Relaxed structures from a DFT study of the midpoint of the slip by 1/6[11-2] on (111) in a random fcc Au0.917In0.083 alloy

They can include metastable forms and reference structures, such as a clean host or a free molecule. Learned potentials proposed many of the starting structures, and made any amorphous part.

The alloy (Au66In6), relaxed in r2SCAN with the slip held at 50% of its length:
72
Lattice="8.7952 -5.0779 0 0 10.1558 0 -0.7329 0.4232 14.4555" pbc="T T T"
Au 0.672 1.294 1.349
In 3.614 1.308 1.342
Au 6.636 1.253 1.334
Au 5.136 3.749 1.273
Au 8.093 3.8 1.334
Au 3.69 6.334 1.33
Au 6.586 6.311 1.344
Au 0.771 6.368 1.324
Au 5.143 -1.265 1.366
Au 8.043 -1.268 1.354
Au 2.235 -1.229 1.35
Au 2.156 3.838 1.351
Au 2.189 2.062 3.734
Au 5.129 2.063 3.722
Au 8.067 2.096 3.72
Au 0.727 4.632 3.742
Au 3.678 4.614 3.709
Au 6.593 4.612 3.708
Au 5.148 7.15 3.733
Au 2.196 7.156 3.719
Au 0.718 9.708 3.747
Au 8.049 -2.984 3.756
Au 6.605 -0.451 3.765
In 3.668 -0.524 3.858
Au 8.063 0.405 6.132
Au 0.72 2.939 6.133
Au 3.672 2.938 6.116
Au 6.613 2.942 6.103
In 2.194 5.47 6.108
Au 5.14 5.467 6.105
Au 8.06 5.484 6.121
Au 0.733 8.028 6.136
Au 6.589 -2.145 6.15
Au 2.184 0.413 6.168
Au 5.137 0.401 6.164
Au 3.659 8.001 6.192
Au 8.045 -1.28 8.529
Au 0.705 1.258 8.528
Au 3.661 1.267 8.534
Au 6.616 1.267 8.517
Au 2.186 3.787 8.512
In 5.154 3.793 8.506
Au 8.071 3.809 8.524
Au 6.586 6.338 8.528
Au 0.746 6.355 8.524
Au 3.674 6.351 8.526
Au 2.196 -1.25 8.563
Au 5.132 -1.264 8.554
Au 8.046 -2.952 10.93
Au 5.133 -2.925 10.942
Au 0.727 -0.404 10.937
Au 3.664 -0.406 10.932
Au 6.603 -0.416 10.929
Au 2.17 2.121 10.908
Au 5.159 2.115 10.891
Au 8.084 2.136 10.934
In 0.707 4.683 10.93
Au 3.658 4.709 10.879
Au 6.605 4.675 10.921
Au 2.2 7.232 10.935
In 3.729 3.042 13.185
Au 8.061 -4.619 13.33
Au 3.648 -2.075 13.34
Au 5.142 0.436 13.32
Au 2.222 0.501 13.332
Au 0.718 3.001 13.329
Au 6.632 2.992 13.318
Au 2.166 5.543 13.326
Au 5.126 5.556 13.317
Au 0.743 8.105 13.342
Au 6.575 -2.1 13.354
Au 8.034 0.453 13.353

The alloy (Au66In6), relaxed in r2SCAN with the slip held at 50% of its length:
72
Lattice="8.7952 -5.0779 0 0 10.1558 0 0 -0.8463 14.4531" pbc="T T T"
Au 7.354 -4.234 1.24
Au 2.925 -1.712 1.248
Au 5.874 -1.712 1.245
Au 2.94 3.397 1.228
Au 5.858 3.408 1.227
Au 1.448 5.922 1.233
Au 4.402 5.928 1.221
Au 8.794 -1.681 1.253
Au 1.471 0.853 1.288
Au 7.313 0.867 1.282
Au 8.794 3.39 1.254
In 4.397 0.835 1.374
Au 8.775 -4.262 3.727
In 4.401 -1.759 3.736
Au 7.33 -1.727 3.72
Au 1.456 3.335 3.706
Au 4.399 3.347 3.714
Au 7.338 3.351 3.71
Au 0.015 5.89 3.709
Au 2.926 5.879 3.685
Au 5.87 5.875 3.691
Au 1.461 8.43 3.724
Au 2.908 0.799 3.786
Au 5.888 0.819 3.787
Au 7.32 -3.415 6.123
Au 5.862 -0.881 6.14
Au 8.78 -0.873 6.116
Au 1.44 1.672 6.143
Au 4.403 1.686 6.143
Au 7.361 1.676 6.128
In 2.911 4.206 6.087
Au 5.882 4.204 6.104
Au 4.395 6.742 6.117
Au 1.469 6.751 6.122
Au 0.012 9.291 6.115
Au 2.929 -0.869 6.155
Au 5.86 -2.537 8.521
Au 8.773 -2.546 8.521
Au 1.448 -0.014 8.523
Au 4.395 -0.003 8.524
Au 7.335 -0.001 8.514
Au 2.921 2.524 8.52
In 5.886 2.53 8.52
Au 1.468 5.079 8.506
Au 4.407 5.087 8.491
Au 7.328 5.075 8.512
Au 0.015 7.613 8.523
Au 2.937 7.624 8.534
Au 8.792 -4.216 10.918
Au 4.395 -1.676 10.915
Au 7.316 -1.671 10.917
Au 2.914 0.844 10.916
Au 5.868 0.854 10.906
In 1.442 3.408 10.906
Au 4.401 3.434 10.88
Au 7.348 3.412 10.909
Au 0.006 5.94 10.926
Au 2.931 5.953 10.904
Au 5.873 5.963 10.906
Au 1.467 8.478 10.92
In 4.413 1.789 13.237
Au 7.329 -3.357 13.305
Au 2.957 -0.796 13.341
Au 5.844 -0.797 13.34
Au 8.763 -0.82 13.322
Au 1.455 1.721 13.312
Au 7.344 1.731 13.301
Au 2.909 4.284 13.289
Au 5.891 4.286 13.287
Au 1.465 6.814 13.307
Au 4.399 6.8 13.287
Au 0.027 9.335 13.315

The alloy (Au66In6), relaxed in r2SCAN with the slip held at 50% of its length:
72
Lattice="8.7952 -5.0779 0 0 10.1558 0 0.7329 0.4232 14.4549" pbc="T T T"
Au 8.797 -1.696 1.24
Au 7.34 0.847 1.228
Au 2.943 3.373 1.214
Au 5.862 3.386 1.201
Au 8.785 3.383 1.219
Au 1.46 5.91 1.211
Au 4.405 5.935 1.237
Au 7.329 5.933 1.234
Au 5.856 -1.671 1.257
Au 1.453 0.845 1.26
In 4.402 0.852 1.27
Au 2.938 8.475 1.268
Au 8.818 -3.403 3.645
Au 7.354 -0.863 3.646
Au 5.88 1.671 3.634
Au 8.777 1.658 3.606
Au 1.475 4.173 3.619
Au 4.406 4.209 3.615
Au 7.327 4.23 3.611
Au 2.881 6.704 3.602
Au 5.892 6.764 3.634
Au 1.423 9.255 3.638
Au 2.958 1.621 3.666
In 4.372 -0.963 3.8
Au 8.071 -2.136 6.114
Au 0.736 0.392 6.101
Au 6.594 0.406 6.113
Au 2.169 2.937 6.11
Au 5.109 2.946 6.087
Au 8.06 2.938 6.065
Au 0.712 5.476 6.082
In 3.655 5.479 6.065
Au 6.625 5.482 6.094
Au 2.2 8.006 6.108
Au 5.177 -2.149 6.194
Au 3.655 0.412 6.168
Au 8.062 -3.804 8.518
Au 3.661 -1.262 8.54
Au 6.614 -1.253 8.545
Au 2.17 1.255 8.517
Au 5.131 1.268 8.511
Au 8.072 1.268 8.489
Au 0.722 3.808 8.506
Au 3.65 3.789 8.492
In 6.614 3.789 8.475
Au 2.202 6.348 8.495
Au 5.141 6.344 8.508
Au 0.735 8.88 8.495
Au 6.605 -2.921 10.923
Au 2.189 -0.414 10.915
Au 5.124 -0.41 10.909
Au 8.062 -0.403 10.919
Au 0.725 2.134 10.916
Au 3.641 2.111 10.888
Au 6.608 2.121 10.871
In 2.184 4.68 10.893
Au 5.134 4.704 10.86
Au 8.073 4.681 10.894
Au 0.746 7.215 10.906
Au 3.664 7.225 10.909
In 5.147 3.068 13.189
Au 5.125 -2.082 13.304
Au 8.053 -2.087 13.321
Au 0.745 0.452 13.308
Au 3.677 0.472 13.313
Au 6.583 0.469 13.3
Au 2.189 2.988 13.297
Au 8.08 2.996 13.27
Au 0.72 5.523 13.298
Au 3.656 5.553 13.295
Au 6.613 5.554 13.29
Au 2.208 8.085 13.315

The alloy (Au66In6), relaxed in r2SCAN with the slip held at 50% of its length:
72
Lattice="8.7952 -5.0779 0 0 10.1558 0 -0.7329 0.4232 14.4516" pbc="T T T"
Au 2.946 -1.676 1.238
Au 1.447 0.849 1.229
In 4.397 0.851 1.244
Au 7.34 0.852 1.242
Au -0.008 3.384 1.225
Au 2.938 3.379 1.205
Au 5.864 3.378 1.202
Au 1.467 5.925 1.216
Au 4.403 5.922 1.221
Au 7.328 5.922 1.221
Au 0.004 8.466 1.225
Au 5.853 -1.68 1.259
Au 7.339 -0.878 3.633
Au 2.934 1.641 3.623
Au 5.854 1.649 3.639
Au 0.004 1.668 3.612
Au 1.461 4.203 3.595
Au 4.399 4.198 3.618
Au 7.333 4.195 3.599
Au 2.919 6.729 3.594
Au 5.886 6.721 3.609
Au -0.004 6.753 3.609
Au 1.457 9.283 3.623
In 4.391 -0.95 3.775
Au 7.332 -2.578 6.016
Au 1.443 2.544 6.003
Au 4.409 2.516 6.035
Au 7.358 2.506 6.009
Au 5.89 5.019 6.003
Au -0.019 5.073 6.016
In 2.909 5.064 5.985
Au 1.469 7.617 6.028
Au -0.001 10.142 5.999
Au 2.898 0.01 6.066
Au 5.868 -0.043 6.065
Au 4.412 7.552 6.076
Au 2.202 -1.255 8.515
Au 5.123 -1.276 8.522
Au 8.037 -1.288 8.477
Au 0.733 1.259 8.46
Au 3.681 1.27 8.503
Au 6.616 1.259 8.495
Au 2.192 3.798 8.459
In 5.177 3.795 8.492
Au 8.09 3.817 8.485
Au 6.582 6.339 8.482
Au 0.709 6.362 8.493
Au 3.63 6.35 8.497
Au 3.664 4.699 10.841
Au 5.135 -2.931 10.906
Au 8.058 -2.95 10.882
Au 0.73 -0.399 10.901
Au 3.662 -0.41 10.898
Au 6.593 -0.417 10.906
Au 2.176 2.119 10.868
Au 5.151 2.117 10.88
Au 8.074 2.144 10.907
In 0.709 4.679 10.865
Au 6.613 4.685 10.891
Au 2.19 7.233 10.908
In 3.677 3.073 13.177
Au 8.073 -4.625 13.29
Au 3.668 -2.085 13.291
Au 6.586 -2.093 13.303
Au 8.047 0.448 13.297
Au 2.216 0.478 13.287
Au 5.125 0.462 13.298
Au 0.715 2.993 13.279
Au 6.62 2.997 13.279
Au 5.146 5.549 13.28
Au 2.18 5.551 13.277
Au 0.742 8.087 13.306

The alloy (Au66In6), relaxed in r2SCAN with the slip held at 50% of its length:
72
Lattice="8.7952 -5.0779 0 0 10.1558 0 0 -0.8463 14.4632" pbc="T T T"
Au 7.322 -4.236 1.216
Au 2.937 -1.666 1.24
Au 5.861 -1.669 1.233
Au 1.439 0.844 1.214
Au 7.35 0.844 1.22
In 4.399 0.857 1.202
Au 0.003 3.381 1.21
Au 2.933 3.37 1.178
Au 5.859 3.373 1.181
Au 8.794 3.384 1.221
Au 1.477 5.926 1.216
Au 4.401 5.928 1.217
Au 5.884 -3.421 3.602
Au 1.446 -0.884 3.63
Au 7.344 -0.874 3.617
Au 2.935 1.633 3.59
Au 5.853 1.649 3.599
Au 0.003 1.672 3.602
Au 8.789 1.673 3.594
Au 1.472 4.195 3.585
Au 4.403 4.204 3.592
Au 7.321 4.205 3.593
Au 2.919 6.725 3.607
In 4.398 -0.957 3.743
Au 8.785 -5.088 5.988
Au 7.332 -2.559 6.005
Au 2.914 -0.016 6.028
Au 5.88 -0.026 6.025
Au 1.457 2.52 5.984
Au 4.403 2.517 5.986
Au 7.343 2.521 5.976
In 2.92 5.049 5.999
Au 5.871 5.049 6.007
Au 0.006 5.062 5.986
Au 1.459 7.6 6.026
Au 4.395 -2.596 6.079
Au 7.319 -4.214 8.409
Au 2.926 -1.681 8.446
Au 5.87 -1.686 8.427
Au 8.788 -1.683 8.395
Au 1.432 0.827 8.386
Au 4.404 0.828 8.386
Au 7.355 0.849 8.391
Au 2.914 3.338 8.38
In 5.89 3.367 8.388
Au 1.476 5.941 8.416
Au 0 8.471 8.41
Au 4.399 5.918 8.457
Au 2.92 0.818 10.834
Au 5.869 0.837 10.843
Au 4.394 3.489 10.807
Au 8.794 -4.242 10.886
Au 4.405 -1.685 10.887
Au 7.351 -1.676 10.885
In 1.458 3.399 10.852
Au 7.319 3.402 10.872
Au 0 5.938 10.898
Au 2.915 5.987 10.913
Au 5.887 5.99 10.912
Au 1.442 8.466 10.899
In 4.409 1.813 13.125
Au 7.328 -3.358 13.307
Au 2.941 -0.796 13.279
Au 5.865 -0.796 13.275
Au 8.792 -0.823 13.298
Au 1.455 1.721 13.25
Au 7.343 1.724 13.273
Au 2.918 4.282 13.283
Au 5.876 4.282 13.28
Au 1.468 6.81 13.315
Au 4.4 6.807 13.305
Au 0 9.325 13.295

The alloy (Au66In6), relaxed in r2SCAN with the slip held at 50% of its length:
72
Lattice="8.7952 -5.0779 0 0 10.1558 0 0.7329 0.4232 14.4529" pbc="T T T"
Au 5.849 -1.672 1.23
Au 8.783 -1.693 1.21
Au 1.44 0.847 1.212
Au 7.343 0.849 1.211
In 4.392 0.858 1.188
Au 2.938 3.373 1.176
Au 5.869 3.381 1.165
Au 8.813 3.385 1.22
Au 1.473 5.917 1.197
Au 4.398 5.922 1.196
Au 7.334 5.932 1.221
Au 2.937 8.473 1.233
Au 8.8 -3.405 3.611
Au 7.341 -0.869 3.621
Au 2.936 1.631 3.589
Au 5.855 1.653 3.592
Au 8.788 1.667 3.589
Au 1.465 4.192 3.574
Au 4.402 4.194 3.573
Au 7.328 4.201 3.582
Au 2.919 6.723 3.585
Au 5.88 6.733 3.586
Au 1.453 9.279 3.626
In 4.397 -0.943 3.728
Au 7.328 -2.567 6.003
Au 2.919 -0.006 6.036
Au 5.879 -0.021 6.026
Au 8.799 -0.024 5.994
Au 1.454 2.521 5.992
Au 4.401 2.518 5.986
Au 7.341 2.517 5.975
In 2.917 5.047 5.958
Au 5.87 5.043 5.967
Au 8.793 5.065 5.989
Au 1.46 7.598 6
Au 4.398 7.574 6.041
Au 5.859 -1.693 8.405
Au 8.777 -1.702 8.402
Au 1.443 0.844 8.397
Au 4.393 0.843 8.396
Au 7.35 0.841 8.386
Au 2.917 3.368 8.365
In 5.897 3.365 8.381
Au 8.81 3.388 8.39
Au 1.475 5.928 8.388
Au 4.402 5.93 8.377
Au 7.317 5.914 8.383
Au 2.927 8.482 8.411
Au 4.373 4.274 10.715
Au 8.783 -3.369 10.801
Au 4.398 -0.828 10.799
Au 7.314 -0.833 10.794
Au 2.903 1.702 10.791
Au 5.862 1.69 10.755
Au 8.819 1.717 10.805
In 1.434 4.253 10.802
Au 7.358 4.258 10.793
Au 2.947 6.809 10.786
Au 5.878 6.797 10.807
Au 1.481 9.333 10.805
In 5.17 3.086 13.114
Au 3.668 5.538 13.247
Au 5.112 -2.084 13.262
Au 8.028 -2.075 13.277
Au 0.737 0.454 13.268
Au 3.651 0.454 13.267
Au 6.576 0.484 13.254
Au 2.183 2.988 13.263
Au 8.109 3.005 13.264
Au 0.722 5.517 13.277
Au 6.636 5.566 13.271
Au 2.204 8.057 13.269

The alloy (Au66In6), relaxed in r2SCAN with the slip held at 50% of its length:
72
Lattice="8.7955 -5.0781 0 0 10.1562 0 -0.733 0.4232 14.4532" pbc="T T T"
Au 6.601 -3.798 1.323
Au 5.116 -1.27 1.316
Au 8.105 -1.286 1.284
Au 0.751 1.25 1.34
Au 6.553 1.306 1.307
Au 8.033 3.839 1.339
In 0.691 6.379 1.32
Au 3.659 1.265 1.358
Au 2.216 3.804 1.366
Au 5.125 3.828 1.365
Au 3.65 6.351 1.366
Au 2.185 8.883 1.36
In 6.646 -0.465 3.616
Au 8.072 -2.977 3.724
Au 0.729 -0.415 3.748
Au 2.202 2.103 3.749
Au 8.056 2.139 3.713
Au 0.75 4.656 3.739
Au 6.576 4.666 3.748
Au 5.122 7.183 3.736
Au 3.692 -0.432 3.764
Au 5.137 2.093 3.773
Au 3.667 4.646 3.766
Au 2.191 7.203 3.755
Au 6.565 -2.08 6.104
Au 2.155 0.418 6.14
Au 8.006 0.441 6.086
Au 0.72 2.965 6.13
Au 6.574 2.99 6.147
Au 2.178 5.517 6.128
Au 5.118 5.522 6.143
Au 8.039 5.507 6.119
Au 0.706 8.036 6.126
In 5.04 0.469 6.222
Au 3.638 2.998 6.151
Au 3.639 8.043 6.157
In 8.06 -1.271 8.517
Au 0.71 1.277 8.519
Au 6.611 1.284 8.531
Au 2.191 3.819 8.532
Au 5.127 3.822 8.544
Au 8.065 3.819 8.512
Au 0.724 6.349 8.509
Au 3.653 6.331 8.521
Au 6.587 6.35 8.518
Au 2.179 8.885 8.533
Au 5.112 -1.281 8.556
Au 3.63 1.293 8.577
Au 8.071 -2.966 10.925
Au 0.743 -0.414 10.916
Au 6.611 -0.43 10.92
Au 5.157 2.11 10.921
Au 8.084 2.134 10.907
Au 3.679 4.635 10.934
Au 6.623 4.65 10.901
Au 0.748 4.658 10.92
Au 2.211 7.18 10.903
Au 5.137 7.165 10.925
In 3.66 -0.429 10.962
Au 2.199 2.113 10.959
Au 8.088 -4.66 13.321
Au 6.619 -2.137 13.309
Au 5.149 0.395 13.319
Au 8.087 0.434 13.292
Au 3.716 2.928 13.345
Au 0.744 2.97 13.34
Au 6.632 2.957 13.295
In 2.273 5.459 13.338
Au 5.192 5.461 13.318
Au 0.769 8.033 13.31
Au 3.697 8 13.333
Au 2.196 0.42 13.358

The alloy (Au66In6), relaxed in r2SCAN with the slip held at 50% of its length:
72
Lattice="8.7955 -5.0781 0 0 10.1562 0 0 -0.8463 14.4596" pbc="T T T"
Au 7.308 -4.236 1.229
Au 5.843 -1.712 1.215
Au 1.467 0.856 1.24
Au 0.03 3.378 1.184
Au 2.936 3.369 1.217
Au 4.334 5.904 1.236
Au 2.939 -1.646 1.282
Au 4.42 0.85 1.254
Au 7.328 0.846 1.259
Au 5.87 3.376 1.27
Au 8.787 3.428 1.276
In 1.42 5.983 1.375
In 7.378 -1.753 3.589
Au 4.458 -1.685 3.742
Au 0.005 0.8 3.705
Au 2.934 0.853 3.699
Au 5.863 0.855 3.749
Au 1.468 3.385 3.702
Au 4.375 3.384 3.716
Au 7.315 3.383 3.743
Au 5.851 5.88 3.696
Au 1.485 8.475 3.748
Au 8.765 0.871 3.78
Au 2.942 5.953 3.761
Au 7.294 -3.36 6.066
Au 2.895 -0.833 6.121
Au 8.738 -0.844 6.103
Au 1.444 1.7 6.099
Au 4.361 1.733 6.125
Au 2.902 4.246 6.107
Au 5.845 4.244 6.125
Au 8.773 4.226 6.127
Au 1.45 6.774 6.149
Au 4.384 6.781 6.14
In 5.786 -0.789 6.194
Au 7.303 1.714 6.169
Au 5.853 -2.553 8.531
In 8.785 -2.552 8.501
Au 1.44 0.01 8.506
Au 4.377 0.023 8.546
Au 2.917 2.546 8.501
Au 5.865 2.548 8.529
Au 1.458 5.084 8.508
Au 4.38 5.07 8.496
Au 7.314 5.077 8.507
Au 0.001 7.626 8.54
Au 2.915 7.632 8.524
Au 7.345 0.008 8.554
In 4.412 -1.693 10.933
Au 7.346 -1.698 10.926
Au 0 0.829 10.911
Au 2.945 0.833 10.913
Au 5.893 0.846 10.932
Au 1.464 3.382 10.883
Au 4.42 3.369 10.875
Au 7.347 3.378 10.917
Au 0.022 5.939 10.941
Au 2.936 5.931 10.888
Au 5.869 5.902 10.913
Au 1.473 8.465 10.928
In 3.005 4.181 13.226
Au 7.35 -3.394 13.293
Au 2.943 -0.861 13.322
Au 5.901 -0.853 13.319
Au 1.49 1.665 13.269
Au 4.44 1.668 13.309
Au 7.358 1.689 13.323
Au 0.059 4.232 13.317
Au 5.902 4.218 13.309
Au 4.408 6.762 13.305
Au 0.018 9.295 13.311
Au 1.494 6.737 13.365

The alloy (Au66In6), relaxed in r2SCAN with the slip held at 50% of its length:
72
Lattice="8.7955 -5.0781 0 0 10.1562 0 0.733 0.4232 14.4642" pbc="T T T"
Au 5.841 -1.717 1.197
Au 8.817 -1.71 1.2
Au 1.476 0.854 1.24
Au 4.401 0.852 1.236
Au 7.323 0.867 1.211
Au 2.93 3.402 1.215
Au 8.788 3.423 1.24
Au 4.361 5.909 1.214
Au 7.317 5.919 1.222
Au 5.873 3.382 1.253
In 1.429 5.968 1.339
Au 2.924 8.479 1.251
In 7.325 -0.903 3.51
Au 8.806 -3.391 3.622
Au 4.382 -0.849 3.626
Au 2.947 1.705 3.629
Au 4.414 4.211 3.631
Au 7.33 4.236 3.647
Au 5.849 6.743 3.622
Au 5.889 1.64 3.667
Au 8.792 1.721 3.672
Au 1.48 4.236 3.659
Au 2.953 6.79 3.672
Au 1.469 9.342 3.657
Au 7.976 -2.058 6.034
Au 5.07 -2.121 6.104
Au 3.615 0.416 6.105
Au 0.685 0.452 6.1
Au 2.177 2.954 6.107
Au 5.105 2.97 6.099
Au 8.066 2.999 6.137
Au 0.744 5.521 6.129
Au 3.657 5.487 6.095
Au 6.57 5.507 6.102
Au 2.165 8.054 6.116
In 6.55 0.49 6.197
Au 8.049 -3.8 8.491
Au 3.642 -1.258 8.509
Au 6.569 -1.29 8.516
Au 2.172 1.276 8.508
Au 5.102 1.289 8.538
Au 8.077 1.288 8.534
In 0.715 3.792 8.487
Au 3.66 3.808 8.496
Au 6.606 3.817 8.507
Au 5.12 6.331 8.49
Au 2.203 6.357 8.508
Au 0.734 8.909 8.528
Au 6.609 -2.982 10.903
Au 2.205 -0.42 10.923
In 5.143 -0.419 10.922
Au 8.078 -0.421 10.909
Au 0.735 2.103 10.911
Au 3.679 2.101 10.921
Au 6.624 2.117 10.914
Au 2.192 4.642 10.873
Au 5.157 4.625 10.867
Au 8.08 4.656 10.905
Au 0.752 7.21 10.924
Au 3.669 7.195 10.873
In 3.746 5.449 13.203
Au 5.146 -2.129 13.284
Au 8.09 -2.121 13.295
Au 0.754 0.413 13.309
Au 3.671 0.404 13.324
Au 6.627 0.414 13.305
Au 2.222 2.937 13.28
Au 5.17 2.937 13.319
Au 8.081 2.967 13.292
Au 0.793 5.497 13.313
Au 6.637 5.49 13.297
Au 2.225 8.004 13.335

The alloy (Au66In6), relaxed in r2SCAN with the slip held at 50% of its length:
72
Lattice="8.7955 -5.0781 0 0 10.1562 0 -0.733 0.4232 14.4629" pbc="T T T"
Au 2.94 -1.674 1.247
Au 5.859 -1.705 1.197
Au 1.473 0.846 1.224
Au 4.393 0.854 1.218
Au 7.316 0.855 1.197
Au 0.016 3.36 1.203
Au 2.922 3.412 1.202
Au 5.867 3.388 1.229
Au 4.361 5.923 1.206
Au 7.325 5.915 1.213
Au -0.007 8.485 1.234
In 1.422 5.97 1.321
In 7.368 -0.886 3.547
Au 4.432 -0.838 3.633
Au 0.002 1.661 3.614
Au 2.935 1.689 3.595
Au 5.87 1.673 3.626
Au 1.491 4.22 3.636
Au 4.405 4.235 3.607
Au 7.308 4.228 3.625
Au 5.856 6.76 3.599
Au 1.46 9.311 3.624
Au -0.026 6.791 3.657
Au 2.944 6.794 3.652
Au 4.394 -2.509 6.044
Au 7.325 -2.514 6.001
Au 2.864 -0.005 6.003
Au 1.472 2.516 6.009
Au 4.354 2.603 5.994
Au -0.036 5.062 6.007
Au 2.922 5.106 6.012
Au 5.855 5.117 6.011
Au 1.44 7.603 6.028
Au -0.032 10.138 6.02
In 5.743 0.079 6.123
Au 7.284 2.553 6.065
Au 6.594 -3.803 8.488
Au 5.102 -1.279 8.54
In 8.071 -1.285 8.497
Au 0.715 1.269 8.487
Au 3.635 1.295 8.466
Au 6.583 1.293 8.549
Au 2.208 3.814 8.471
Au 5.146 3.827 8.468
Au 8.062 3.817 8.507
Au 0.714 6.34 8.481
Au 3.651 6.342 8.471
Au 2.167 8.891 8.48
Au 3.7 4.638 10.85
Au 8.071 -2.982 10.91
In 3.666 -0.413 10.897
Au 6.619 -0.426 10.91
Au 2.221 2.099 10.879
Au 5.14 2.126 10.911
Au 8.077 2.126 10.915
Au 0.74 4.646 10.877
Au 6.611 4.649 10.893
Au 2.203 7.199 10.856
Au 5.142 7.174 10.902
Au 0.733 9.727 10.91
In 2.283 5.458 13.189
Au 3.683 -2.12 13.28
Au 6.628 -2.119 13.29
Au 2.205 0.4 13.303
Au 5.153 0.415 13.288
Au 8.119 0.411 13.309
Au 0.765 2.928 13.265
Au 3.694 2.943 13.305
Au 6.616 2.966 13.285
Au 5.173 5.499 13.293
Au 8.085 5.482 13.299
Au 0.759 7.997 13.322

The alloy (Au66In6), relaxed in r2SCAN with the slip held at 50% of its length:
72
Lattice="8.7955 -5.0781 0 0 10.1562 0 0 -0.8463 14.4603" pbc="T T T"
Au 7.324 -4.237 1.191
Au 2.944 -1.679 1.245
Au 5.849 -1.708 1.178
Au 1.476 0.848 1.224
Au 4.399 0.856 1.228
Au 7.312 0.865 1.193
Au 0.011 3.372 1.186
Au 2.924 3.405 1.195
Au 5.866 3.388 1.223
Au 4.359 5.912 1.186
Au 0 8.49 1.224
In 1.425 5.962 1.303
In 7.366 -0.882 3.516
Au 5.849 -3.4 3.569
Au 1.474 -0.834 3.621
Au 4.436 -0.842 3.636
Au 0.001 1.673 3.594
Au 2.935 1.689 3.605
Au 5.871 1.668 3.639
Au 8.78 1.717 3.635
Au 1.479 4.216 3.635
Au 4.395 4.217 3.605
Au 7.314 4.238 3.599
Au 2.941 6.787 3.637
Au 8.777 -5.073 5.988
Au 4.382 -2.531 6.021
Au 7.292 -2.512 5.969
Au 2.894 -0.001 6.017
Au 8.732 0.008 6
Au 1.442 2.528 6.011
Au 4.362 2.571 6.006
Au 7.31 2.575 6.016
Au 2.905 5.092 5.993
Au 5.85 5.101 5.973
Au 1.451 7.626 6.009
In 5.778 0.052 6.121
Au 7.329 -4.257 8.381
Au 2.937 -1.702 8.427
Au 5.86 -1.729 8.441
In 8.775 -1.688 8.407
Au 1.452 0.843 8.417
Au 7.328 0.895 8.444
Au 2.901 3.398 8.39
Au 5.858 3.407 8.389
Au 1.442 5.94 8.388
Au 4.383 5.892 8.37
Au 0.013 8.478 8.4
Au 4.371 0.888 8.453
Au 4.42 3.344 10.832
Au 2.941 5.934 10.834
Au 5.868 5.899 10.848
Au 8.787 -4.249 10.884
In 4.408 -1.686 10.896
Au 7.353 -1.69 10.892
Au 2.938 0.826 10.91
Au 5.897 0.848 10.906
Au 1.464 3.364 10.855
Au 7.348 3.387 10.856
Au 0.03 5.946 10.899
Au 1.469 8.482 10.883
In 3.014 4.183 13.166
Au 4.421 6.762 13.25
Au 7.349 -3.392 13.265
Au 2.938 -0.87 13.313
Au 5.89 -0.854 13.286
Au 1.477 1.663 13.272
Au 4.431 1.666 13.297
Au 7.357 1.701 13.275
Au 0.056 4.23 13.292
Au 5.909 4.221 13.265
Au 1.503 6.735 13.308
Au 0.021 9.292 13.283

The alloy (Au66In6), relaxed in r2SCAN with the slip held at 50% of its length:
72
Lattice="8.7955 -5.0781 0 0 10.1562 0 0.733 0.4232 14.4631" pbc="T T T"
Au 5.852 -1.703 1.183
Au 8.817 -1.713 1.187
Au 1.483 0.842 1.217
Au 4.392 0.861 1.205
Au 7.304 0.871 1.186
Au 2.928 3.409 1.18
Au 5.86 3.394 1.202
Au 8.792 3.406 1.212
Au 4.359 5.913 1.158
Au 7.338 5.919 1.203
Au 2.934 8.472 1.218
In 1.422 5.959 1.283
In 7.368 -0.89 3.508
Au 8.802 -3.41 3.6
Au 4.428 -0.843 3.616
Au 2.936 1.688 3.591
Au 5.866 1.675 3.613
Au 8.779 1.722 3.62
Au 1.487 4.219 3.618
Au 4.398 4.227 3.591
Au 7.311 4.235 3.596
Au 5.844 6.749 3.565
Au 2.944 6.789 3.623
Au 1.475 9.319 3.616
Au 7.295 -2.513 5.966
Au 2.889 0.003 6.002
Au 8.736 0.003 5.973
Au 1.447 2.535 6.001
Au 4.364 2.578 5.98
Au 7.305 2.563 6.007
Au 2.916 5.095 5.985
Au 5.853 5.104 5.979
Au 8.77 5.075 5.983
Au 1.444 7.615 6.003
Au 4.382 7.633 6.016
In 5.773 0.058 6.081
Au 5.861 -1.695 8.418
In 8.802 -1.703 8.414
Au 1.434 0.844 8.392
Au 4.368 0.878 8.424
Au 7.341 0.858 8.415
Au 2.918 3.389 8.372
Au 5.867 3.398 8.367
Au 8.785 3.389 8.387
Au 1.45 5.918 8.373
Au 4.387 5.921 8.363
Au 7.324 5.927 8.381
Au 2.908 8.475 8.397
Au 4.419 4.19 10.722
Au 2.93 6.775 10.747
Au 8.804 -3.394 10.825
In 4.398 -0.835 10.812
Au 7.354 -0.843 10.818
Au 2.937 1.67 10.813
Au 5.904 1.7 10.795
Au 8.817 1.697 10.811
Au 1.487 4.226 10.796
Au 7.343 4.241 10.779
Au 5.872 6.756 10.786
Au 1.453 9.299 10.801
In 3.755 5.453 13.131
Au 8.064 2.97 13.246
Au 5.175 -2.107 13.252
Au 8.098 -2.118 13.276
Au 0.77 0.389 13.279
Au 3.677 0.394 13.289
Au 6.62 0.439 13.276
Au 2.213 2.927 13.26
Au 5.149 2.949 13.255
Au 0.759 5.481 13.282
Au 6.664 5.515 13.266
Au 2.218 7.968 13.28
